Relaxed point defects in Pt5Cd3 (P4/mmm)

Each is one defect in a periodic cell, named by the atoms that it adds and removes. Nearby atoms may have rearranged, and its site needn't be the most stable one. Unless it was free, the lattice is the bulk crystal's, which may come from another functional.

One interstitial B atom (BCd6Pt10), relaxed in r2SCAN with the lattice free:
17
Lattice="5.8402 0 4.0146 0 5.8402 4.0147 -5.8402 0 4.0146" pbc="T T T"
Cd -0.08 2.903 3.95
Cd 2.84 2.903 3.95
Pt -1.538 1.441 5.957
Pt 1.377 1.441 5.957
Pt -4.423 1.481 5.957
Pt 4.262 1.481 5.957
Pt -1.579 4.325 5.957
Pt 1.418 4.325 5.957
B -0.08 5.823 5.957
Cd -0.08 2.903 7.965
Cd 2.84 2.903 7.965
Cd -3.001 5.823 7.965
Cd 2.84 5.823 7.965
Pt -0.08 5.823 8.061
Pt -1.538 4.365 9.972
Pt 1.377 4.365 9.972
Pt -0.08 5.823 11.883
